Relaxed structures from a DFT study of Mn on B's site at the coherent twin boundary on (111) in BN (F-43m)

They can include metastable forms and reference structures, such as a clean host or a free molecule. Learned potentials proposed many of the starting structures, and made any amorphous part.

A guest at one site (B191MnN192, charge -1, net moment 5 μB), relaxed in r2SCAN:
384
Lattice="7.6573 -4.4209 0 0 8.8419 0 0 0 33.382" pbc="T T T"
N 3.828 -2.21 1.536
N 6.381 -2.211 1.536
N 0 0 1.537
N 2.552 0 1.537
N 5.104 0 1.536
N 1.276 2.21 1.537
N 3.828 2.21 1.536
N 6.38 2.211 1.536
N 0 4.421 1.536
N 2.552 4.421 1.536
N 5.104 4.421 1.536
N 1.276 6.632 1.536
B 5.105 -2.947 2.061
B 1.276 -0.737 2.062
B 3.828 -0.737 2.062
B 6.381 -0.737 2.061
B 0 1.474 2.062
B 2.552 1.474 2.062
B 5.104 1.474 2.061
B 1.276 3.684 2.062
B 3.828 3.684 2.061
B 6.381 3.684 2.062
B 0 5.895 2.061
B 2.552 5.895 2.061
N 5.105 -2.947 3.614
N 1.276 -0.737 3.615
N 3.828 -0.737 3.615
N 6.381 -0.737 3.614
N 0 1.473 3.615
N 2.552 1.473 3.615
N 5.104 1.473 3.614
N 1.276 3.684 3.615
N 3.828 3.684 3.614
N 6.381 3.684 3.615
N 0 5.895 3.614
N 2.552 5.895 3.614
B 6.381 -3.684 4.142
B 2.552 -1.473 4.142
B 5.105 -1.474 4.14
B 1.276 0.737 4.143
B 3.828 0.737 4.142
B 6.381 0.737 4.138
B 0 2.947 4.142
B 2.552 2.947 4.142
B 5.104 2.947 4.14
B 1.276 5.158 4.14
B 3.828 5.158 4.138
B 0 7.369 4.142
N 6.38 -3.684 5.693
N 2.552 -1.474 5.693
N 5.105 -1.474 5.691
N 1.276 0.737 5.695
N 3.828 0.737 5.693
N 6.381 0.737 5.687
N 0 2.947 5.693
N 2.552 2.947 5.693
N 5.103 2.947 5.691
N 1.276 5.159 5.691
N 3.828 5.158 5.687
N -0.001 7.368 5.693
B 6.381 -2.211 6.221
B 0 0 6.224
B 2.552 0 6.224
B 5.107 0 6.217
B 7.655 0.002 6.217
B 1.276 2.21 6.224
B 3.827 2.21 6.221
B 6.38 2.208 6.217
B 2.553 4.423 6.217
B 5.102 4.421 6.217
B 1.276 6.632 6.221
B 3.829 6.629 6.217
N 6.381 -2.211 7.772
N 2.554 -0.001 7.774
N 5.11 -0.001 7.763
N 7.655 0.005 7.763
N 1.276 2.213 7.774
N 3.827 2.21 7.772
N 6.377 2.206 7.763
N 2.554 4.426 7.763
N 5.099 4.42 7.763
N 7.654 4.42 7.774
N 1.276 6.632 7.772
N 3.832 6.627 7.763
B 1.276 -0.737 8.311
B 3.843 -0.745 8.293
B 6.385 -0.737 8.303
B -0.001 1.474 8.311
B 2.552 1.474 8.311
B 5.102 1.47 8.303
B 7.654 1.478 8.303
B 1.276 3.701 8.293
B 3.824 3.684 8.303
B 6.366 3.676 8.293
B 2.554 5.898 8.303
B 5.107 5.89 8.303
N 3.861 -0.756 9.833
N 1.276 3.722 9.833
N 6.348 3.665 9.833
N 7.653 -2.945 9.875
N 6.391 -0.736 9.869
N 2.555 1.476 9.875
N 5.1 1.464 9.869
N 7.651 1.482 9.869
N 3.818 3.685 9.869
N 2.558 5.903 9.869
N 5.109 5.885 9.869
N 1.276 8.101 9.875
B 3.844 -2.218 10.399
B 6.388 -2.215 10.405
B 2.595 -0.025 10.391
B 5.119 -0.01 10.399
B 3.821 2.206 10.405
B 6.365 2.203 10.399
B 1.276 2.259 10.391
B 0.001 4.438 10.399
B 2.55 4.438 10.399
B 5.09 4.411 10.399
B 7.614 4.396 10.391
B 1.276 6.64 10.405
N 2.777 -0.13 11.872
N 1.276 2.47 11.872
N 7.432 4.291 11.872
N 6.39 -2.216 11.962
N 5.151 -0.013 11.967
N 7.645 0.047 11.967
N 3.819 2.205 11.962
N 6.346 2.177 11.967
N 5.058 4.408 11.967
N 2.564 4.467 11.967
N 1.276 6.642 11.962
N 3.863 6.598 11.967
B 2.596 -1.49 12.472
B 5.124 -1.485 12.487
Mn 1.276 0.737 12.517
B 3.864 0.706 12.472
B 6.381 0.737 12.487
B 5.085 2.936 12.487
B 7.613 2.931 12.472
B 0.008 2.993 12.472
B 2.543 2.993 12.472
B 6.345 5.127 12.472
B 1.276 5.18 12.487
B 3.828 5.158 12.487
N 2.559 -1.471 14.07
N 5.111 -1.478 14.065
N 3.829 0.73 14.07
N 6.381 0.737 14.069
N 5.097 2.943 14.065
N 7.65 2.95 14.07
N 0.005 2.952 14.07
N 2.546 2.952 14.07
N 1.276 5.166 14.065
N 3.828 5.158 14.069
N 6.379 5.15 14.07
N 1.276 0.737 14.365
B 1.276 -0.735 14.641
B 3.83 -0.738 14.583
B 6.385 -0.738 14.583
B 0.001 1.472 14.641
B 2.55 1.472 14.641
B 5.101 1.47 14.583
B 7.655 1.478 14.583
B 1.276 3.686 14.583
B 3.823 3.683 14.583
B 6.378 3.683 14.583
B 2.553 5.899 14.583
B 5.108 5.891 14.583
N 5.102 -2.946 16.165
N 7.631 -2.933 16.213
N 3.829 -0.738 16.165
N 6.378 -0.736 16.165
N 2.577 1.488 16.213
N 5.107 1.475 16.165
N 1.276 3.685 16.165
N 3.83 3.685 16.165
N 6.38 3.683 16.165
N 0 5.892 16.165
N 2.552 5.892 16.165
N 1.276 8.076 16.213
B 6.372 -2.206 16.697
B 2.556 -0.002 16.696
B 5.104 0.001 16.676
B 7.656 -0.001 16.676
B 1.276 2.215 16.696
B 3.837 2.215 16.697
B 6.382 2.21 16.676
B 2.553 4.42 16.676
B 5.104 4.422 16.676
B 7.653 4.419 16.696
B 1.276 6.621 16.697
B 3.827 6.631 16.676
N 6.372 -2.206 18.267
N 2.555 -0.002 18.265
N 5.104 0.001 18.254
N 7.656 -0.001 18.254
N 1.276 2.213 18.265
N 3.836 2.215 18.267
N 6.382 2.21 18.254
N 2.553 4.42 18.254
N 5.105 4.422 18.254
N 7.654 4.419 18.265
N 1.276 6.622 18.267
N 3.827 6.631 18.254
B 6.378 -3.683 18.772
B 5.101 -1.472 18.771
B 7.654 -1.472 18.772
B 1.276 0.737 18.773
B 3.831 0.738 18.772
B 6.381 0.737 18.765
B 2.555 2.949 18.772
B 5.108 2.949 18.771
B 1.276 5.153 18.771
B 3.828 5.158 18.765
B -0.001 7.365 18.772
B 2.552 7.365 18.772
N 6.379 -3.684 20.343
N 5.102 -1.472 20.343
N 7.656 -1.473 20.343
N 1.276 0.737 20.343
N 3.829 0.737 20.343
N 6.381 0.737 20.34
N 2.553 2.948 20.343
N 5.107 2.949 20.343
N 1.276 5.154 20.343
N 3.828 5.158 20.339
N -0.001 7.367 20.343
N 2.552 7.367 20.343
B 5.103 -2.947 20.854
B 7.656 -2.947 20.855
B 3.828 -0.737 20.856
B 6.379 -0.736 20.854
B 2.553 1.474 20.855
B 5.105 1.474 20.854
B 1.276 3.683 20.856
B 3.829 3.684 20.854
B 6.381 3.684 20.856
B -0.001 5.893 20.854
B 2.552 5.893 20.854
B 1.276 8.104 20.855
N 5.104 -2.947 22.423
N 1.276 -0.737 22.424
N 3.828 -0.737 22.424
N 6.38 -0.737 22.423
N -0.001 1.473 22.424
N 2.552 1.473 22.424
N 5.105 1.474 22.423
N 1.276 3.683 22.424
N 3.829 3.684 22.423
N 6.381 3.684 22.424
N -0.001 5.894 22.423
N 2.552 5.894 22.423
B 3.828 -2.211 22.938
B 6.38 -2.211 22.937
B 0 0 22.938
B 2.552 0 22.938
B 5.104 0 22.938
B 1.276 2.21 22.938
B 3.828 2.21 22.937
B 6.381 2.21 22.938
B -0.001 4.42 22.938
B 2.552 4.42 22.938
B 5.104 4.421 22.938
B 1.276 6.631 22.937
N 3.828 -2.211 24.504
N 6.38 -2.211 24.504
N 0 0 24.504
N 2.552 0 24.504
N 5.104 0 24.504
N 1.276 2.21 24.504
N 3.828 2.21 24.504
N 6.381 2.21 24.504
N -0.001 4.421 24.504
N 2.552 4.421 24.504
N 5.104 4.421 24.504
N 1.276 6.631 24.504
B 6.381 -3.684 25.024
B 2.552 -1.474 25.024
B 5.104 -1.474 25.024
B 1.276 0.737 25.025
B 3.828 0.737 25.024
B 6.381 0.737 25.024
B -0.001 2.947 25.024
B 2.552 2.947 25.024
B 5.104 2.947 25.024
B 1.276 5.157 25.024
B 3.828 5.158 25.024
B 0 7.368 25.024
N 6.381 -3.684 26.601
N 2.552 -1.474 26.601
N 5.104 -1.474 26.601
N 1.276 0.737 26.601
N 3.828 0.737 26.601
N 6.381 0.737 26.601
N -0.001 2.947 26.601
N 2.552 2.947 26.601
N 5.104 2.947 26.601
N 1.276 5.158 26.601
N 3.828 5.158 26.601
N -0.001 7.368 26.601
B 3.828 -2.211 27.122
B 6.381 -2.211 27.122
B -0.001 0 27.122
B 2.552 0 27.122
B 5.104 0 27.122
B 1.276 2.21 27.122
B 3.828 2.21 27.122
B 6.381 2.21 27.122
B -0.001 4.421 27.122
B 2.552 4.421 27.122
B 5.104 4.421 27.122
B 1.276 6.631 27.122
N 3.828 -2.211 28.682
N 6.381 -2.211 28.682
N -0.001 0 28.682
N 2.552 0 28.682
N 5.104 0 28.682
N 1.276 2.21 28.682
N 3.828 2.21 28.682
N 6.381 2.21 28.682
N -0.001 4.421 28.682
N 2.552 4.421 28.682
N 5.104 4.421 28.682
N 1.276 6.631 28.682
B 5.104 -2.947 29.202
B 1.276 -0.737 29.202
B 3.828 -0.737 29.202
B 6.381 -0.737 29.202
B -0.001 1.474 29.202
B 2.552 1.474 29.202
B 5.104 1.474 29.202
B 1.276 3.684 29.202
B 3.828 3.684 29.202
B 6.381 3.684 29.202
B -0.001 5.894 29.202
B 2.552 5.894 29.202
N 5.104 -2.947 30.762
N 1.276 -0.737 30.762
N 3.828 -0.737 30.762
N 6.381 -0.737 30.762
N -0.001 1.474 30.762
N 2.552 1.474 30.762
N 5.104 1.474 30.762
N 1.276 3.684 30.762
N 3.828 3.684 30.762
N 6.381 3.684 30.762
N -0.001 5.895 30.762
N 2.552 5.895 30.762
B 6.381 -3.684 31.283
B 2.552 -1.474 31.283
B 5.104 -1.474 31.283
B 1.276 0.737 31.283
B 3.828 0.737 31.283
B 6.381 0.737 31.283
B 0 2.947 31.283
B 2.552 2.947 31.283
B 5.104 2.947 31.283
B 1.276 5.158 31.283
B 3.828 5.158 31.283
B -0.001 7.368 31.283
N 6.381 -3.684 32.84
N 2.552 -1.474 32.84
N 5.104 -1.474 32.84
N 1.276 0.737 32.841
N 3.828 0.737 32.84
N 6.381 0.737 32.84
N 0 2.947 32.84
N 2.552 2.947 32.84
N 5.104 2.947 32.84
N 1.276 5.158 32.84
N 3.828 5.158 32.84
N -0.001 7.368 32.84
B 3.828 -2.21 33.363
B 6.381 -2.211 33.363
B -0.001 0 33.364
B 2.552 0 33.364
B 5.104 0 33.363
B 1.276 2.21 33.364
B 3.828 2.21 33.363
B 6.38 2.21 33.363
B 0 4.421 33.363
B 2.552 4.421 33.363
B 5.104 4.421 33.363
B 1.276 6.632 33.363

A guest at one site (B191MnN192, charge -1, net moment 5 μB), relaxed in r2SCAN:
384
Lattice="7.6573 -4.4209 0 0 8.8419 0 0 0 33.382" pbc="T T T"
N 3.822 -2.206 1.543
N 6.375 -2.213 1.548
N 2.554 0.007 1.548
N 5.105 0 1.547
N 1.283 2.208 1.548
N 3.836 2.215 1.543
N 6.387 2.206 1.548
N 0 4.413 1.543
N 2.553 4.421 1.547
N 5.104 4.428 1.548
N 1.271 6.627 1.548
N 0 0 1.841
B 5.103 -2.946 2.06
B 1.275 -0.735 2.118
B 3.825 -0.733 2.061
B 6.38 -0.741 2.061
B 0 1.472 2.118
B 2.555 1.475 2.06
B 5.11 1.475 2.061
B 1.278 3.68 2.061
B 3.832 3.688 2.061
B 6.383 3.686 2.118
B 0 5.893 2.06
B 2.548 5.896 2.061
N 5.104 -2.946 3.643
N 3.831 -0.738 3.643
N 6.381 -0.734 3.643
N 2.554 1.474 3.643
N 5.103 1.473 3.643
N 1.276 3.687 3.643
N 3.827 3.683 3.643
N 0 5.894 3.643
N 2.555 5.894 3.643
N 1.302 -0.751 3.69
N 0 1.503 3.69
N 6.356 3.67 3.69
B 6.378 -3.682 4.174
B 2.561 -1.478 4.174
B 5.106 -1.473 4.153
B 1.28 0.739 4.174
B 3.829 0.736 4.153
B 6.38 0.738 4.153
B 2.551 2.948 4.153
B 5.096 2.943 4.174
B 0 2.958 4.174
B 1.278 5.159 4.153
B 3.829 5.157 4.153
B 0 7.364 4.174
N 6.379 -3.682 5.743
N 2.561 -1.478 5.744
N 5.107 -1.473 5.732
N 1.279 0.739 5.743
N 3.828 0.736 5.732
N 6.381 0.738 5.732
N 2.551 2.948 5.732
N 5.097 2.943 5.744
N 0 2.957 5.744
N 1.277 5.159 5.732
N 3.83 5.157 5.732
N 0 7.365 5.743
B 3.832 -2.212 6.248
B 6.381 -2.207 6.249
B 0 0 6.25
B 2.555 -0.001 6.249
B 5.105 0 6.243
B 1.276 2.214 6.249
B 3.825 2.209 6.248
B 6.379 2.209 6.249
B 0 4.425 6.248
B 2.553 4.421 6.243
B 5.102 4.42 6.249
B 1.279 6.63 6.249
N 3.831 -2.212 7.819
N 6.381 -2.209 7.82
N 0 0 7.82
N 2.554 0 7.82
N 5.105 0 7.816
N 1.277 2.212 7.82
N 3.826 2.209 7.819
N 6.38 2.21 7.82
N 0 4.424 7.819
N 2.553 4.421 7.816
N 5.104 4.421 7.82
N 1.277 6.631 7.82
B 5.106 -2.947 8.337
B 1.277 -0.737 8.336
B 3.83 -0.737 8.335
B 6.381 -0.735 8.335
B 0 1.475 8.336
B 2.552 1.474 8.337
B 5.104 1.473 8.335
B 1.276 3.686 8.335
B 3.828 3.684 8.335
B 6.381 3.684 8.336
B 0 5.895 8.337
B 2.554 5.894 8.335
N 5.105 -2.947 9.918
N 1.277 -0.737 9.917
N 3.829 -0.737 9.917
N 6.381 -0.736 9.917
N 0 1.474 9.917
N 2.552 1.474 9.918
N 5.105 1.474 9.917
N 1.276 3.685 9.917
N 3.828 3.684 9.917
N 6.381 3.684 9.917
N 0 5.895 9.918
N 2.553 5.895 9.917
B 3.829 -2.21 10.434
B 6.381 -2.21 10.434
B 0 0 10.434
B 2.553 0 10.434
B 5.105 0 10.434
B 1.276 2.211 10.434
B 3.829 2.211 10.434
B 6.381 2.211 10.434
B 0 4.422 10.434
B 2.553 4.421 10.434
B 5.105 4.421 10.434
B 1.277 6.632 10.434
N 3.829 -2.21 12
N 6.381 -2.21 12
N 0 0 12
N 2.553 0 12
N 5.105 0 12
N 1.276 2.211 12
N 3.829 2.211 12
N 6.381 2.211 12
N 0 4.421 12
N 2.553 4.421 12
N 5.105 4.421 12
N 1.277 6.632 12
B 6.381 -3.684 12.516
B 2.553 -1.473 12.516
B 5.105 -1.473 12.516
B 1.276 0.737 12.516
B 3.829 0.737 12.516
B 6.381 0.737 12.516
B 0 2.948 12.516
B 2.553 2.948 12.516
B 5.105 2.948 12.516
B 1.276 5.158 12.516
B 3.829 5.158 12.516
B 0 7.369 12.516
N 6.381 -3.684 14.08
N 2.553 -1.473 14.08
N 5.105 -1.473 14.08
N 1.276 0.737 14.08
N 3.829 0.737 14.08
N 6.381 0.737 14.08
N 0 2.948 14.08
N 2.553 2.948 14.08
N 5.105 2.948 14.08
N 1.276 5.158 14.08
N 3.829 5.158 14.08
N 0 7.369 14.08
B 5.105 -2.947 14.598
B 1.276 -0.736 14.598
B 3.829 -0.736 14.598
B 6.381 -0.736 14.598
B 0 1.474 14.598
B 2.553 1.474 14.598
B 5.105 1.474 14.598
B 1.276 3.685 14.598
B 3.829 3.685 14.598
B 6.381 3.685 14.598
B 0 5.895 14.598
B 2.553 5.895 14.598
N 5.105 -2.947 16.16
N 1.276 -0.736 16.16
N 3.829 -0.736 16.16
N 6.381 -0.736 16.16
N 0 1.474 16.16
N 2.553 1.474 16.16
N 5.105 1.474 16.16
N 1.276 3.685 16.16
N 3.829 3.685 16.16
N 6.381 3.685 16.16
N 0 5.895 16.16
N 2.553 5.895 16.16
B 3.829 -2.21 16.679
B 6.381 -2.21 16.679
B 0 0 16.679
B 2.553 0 16.679
B 5.105 0 16.679
B 1.276 2.211 16.679
B 3.829 2.211 16.679
B 6.381 2.211 16.679
B 0 4.421 16.679
B 2.553 4.421 16.679
B 5.105 4.421 16.679
B 1.276 6.632 16.679
N 3.829 -2.21 18.239
N 6.381 -2.21 18.239
N 0 0 18.239
N 2.553 0 18.239
N 5.105 0 18.239
N 1.276 2.211 18.239
N 3.829 2.211 18.239
N 6.381 2.211 18.239
N 0 4.421 18.239
N 2.553 4.421 18.239
N 5.105 4.421 18.239
N 1.276 6.632 18.239
B 6.381 -3.684 18.76
B 2.553 -1.473 18.76
B 5.105 -1.473 18.76
B 1.276 0.737 18.76
B 3.829 0.737 18.76
B 6.381 0.737 18.76
B 0 2.948 18.76
B 2.553 2.948 18.76
B 5.105 2.948 18.76
B 1.276 5.158 18.76
B 3.829 5.158 18.76
B 0 7.369 18.76
N 6.381 -3.684 20.318
N 2.553 -1.473 20.318
N 5.105 -1.473 20.318
N 1.276 0.737 20.318
N 3.829 0.737 20.318
N 6.381 0.737 20.318
N 0 2.948 20.318
N 2.553 2.948 20.318
N 5.105 2.948 20.318
N 1.276 5.158 20.318
N 3.829 5.158 20.318
N 0 7.369 20.318
B 5.105 -2.947 20.84
B 1.276 -0.736 20.841
B 3.829 -0.736 20.841
B 6.381 -0.736 20.841
B 0 1.474 20.841
B 2.553 1.474 20.841
B 5.105 1.474 20.841
B 1.276 3.685 20.841
B 3.829 3.685 20.841
B 6.381 3.685 20.841
B 0 5.895 20.84
B 2.553 5.895 20.841
N 5.105 -2.947 22.396
N 1.276 -0.736 22.396
N 3.829 -0.736 22.396
N 6.381 -0.736 22.396
N 0 1.474 22.396
N 2.553 1.474 22.396
N 5.105 1.474 22.396
N 1.277 3.685 22.396
N 3.829 3.685 22.396
N 6.381 3.685 22.396
N 0 5.895 22.396
N 2.553 5.895 22.396
B 3.829 -2.21 22.92
B 6.381 -2.21 22.92
B 0 0 22.921
B 2.553 0.001 22.92
B 5.105 0 22.92
B 1.277 2.211 22.92
B 3.829 2.211 22.92
B 6.382 2.211 22.92
B 0 4.421 22.92
B 2.553 4.421 22.92
B 5.105 4.422 22.92
B 1.276 6.632 22.92
N 3.829 -2.21 24.473
N 6.381 -2.21 24.473
N 0 0 24.474
N 2.553 0.001 24.473
N 5.105 0 24.473
N 1.277 2.211 24.473
N 3.829 2.211 24.473
N 6.382 2.211 24.473
N 0 4.421 24.473
N 2.553 4.421 24.473
N 5.105 4.422 24.473
N 1.276 6.632 24.473
B 6.382 -3.684 25.005
B 2.552 -1.473 25.003
B 5.105 -1.473 25.004
B 1.276 0.737 25.005
B 3.829 0.737 25.004
B 6.381 0.737 25.004
B 0 2.947 25.003
B 2.553 2.948 25.004
B 5.106 2.948 25.003
B 1.277 5.158 25.004
B 3.829 5.158 25.004
B 0 7.369 25.005
N 6.382 -3.684 26.569
N 2.551 -1.472 26.565
N 5.104 -1.473 26.568
N 1.276 0.737 26.569
N 3.83 0.738 26.568
N 6.381 0.736 26.568
N 0 2.945 26.565
N 2.554 2.948 26.568
N 5.107 2.949 26.565
N 1.276 5.157 26.568
N 3.828 5.159 26.568
N 0 7.369 26.569
B 3.824 -2.207 27.096
B 6.381 -2.211 27.099
B 0 0 27.103
B 2.552 0.001 27.099
B 5.105 0 27.099
B 1.276 2.21 27.099
B 3.833 2.213 27.096
B 6.382 2.211 27.099
B 0 4.416 27.096
B 2.553 4.421 27.099
B 5.106 4.422 27.099
B 1.276 6.632 27.099
N 3.82 -2.205 28.64
N 6.379 -2.211 28.647
N 2.553 0.003 28.647
N 1.279 2.21 28.647
N 3.838 2.216 28.64
N 6.383 2.209 28.647
N 0 4.411 28.64
N 5.104 4.424 28.647
N 1.275 6.63 28.647
N 0 0 28.654
N 5.105 0 28.65
N 2.553 4.421 28.65
B 5.091 -2.939 29.166
B 1.276 -0.736 29.185
B 3.825 -0.733 29.178
B 6.38 -0.742 29.178
B 0 1.474 29.185
B 2.567 1.482 29.166
B 5.111 1.476 29.178
B 1.278 3.679 29.178
B 3.833 3.688 29.178
B 6.381 3.685 29.185
B 0 5.878 29.166
B 2.547 5.897 29.178
N 5.074 -2.929 30.695
N 1.28 -0.739 30.735
N 3.824 -0.728 30.732
N 6.377 -0.745 30.732
N 0 1.478 30.735
N 2.584 1.492 30.695
N 5.115 1.474 30.732
N 1.281 3.676 30.732
N 3.834 3.693 30.732
N 6.378 3.682 30.735
N 0 5.859 30.695
N 2.543 5.895 30.732
B 6.339 -3.659 31.25
B 1.319 0.762 31.25
B 0 7.32 31.25
B 2.546 -1.469 31.264
B 5.09 -1.466 31.257
B 3.843 0.747 31.257
B 6.383 0.72 31.257
B 0 2.939 31.264
B 2.568 2.955 31.257
B 5.112 2.952 31.264
B 1.275 5.141 31.257
B 3.815 5.168 31.257
N 6.156 -3.554 32.731
N 1.501 0.867 32.731
N 0 7.109 32.731
N 2.543 -1.468 32.822
N 5.071 -1.44 32.827
N 6.369 0.691 32.827
N 3.875 0.75 32.827
N 0 2.937 32.822
N 2.587 2.981 32.827
N 5.115 2.953 32.822
N 1.288 5.112 32.827
N 3.783 5.171 32.827
B 3.809 -2.199 33.347
B 6.337 -2.194 33.332
B 2.588 0.03 33.332
B 5.105 0 33.346
B 1.32 2.226 33.332
B 3.848 2.222 33.347
B 6.39 2.165 33.332
B 0 4.399 33.347
B 2.553 4.421 33.346
B 5.069 4.451 33.332
B 1.268 6.586 33.332
Mn 0 0 33.375
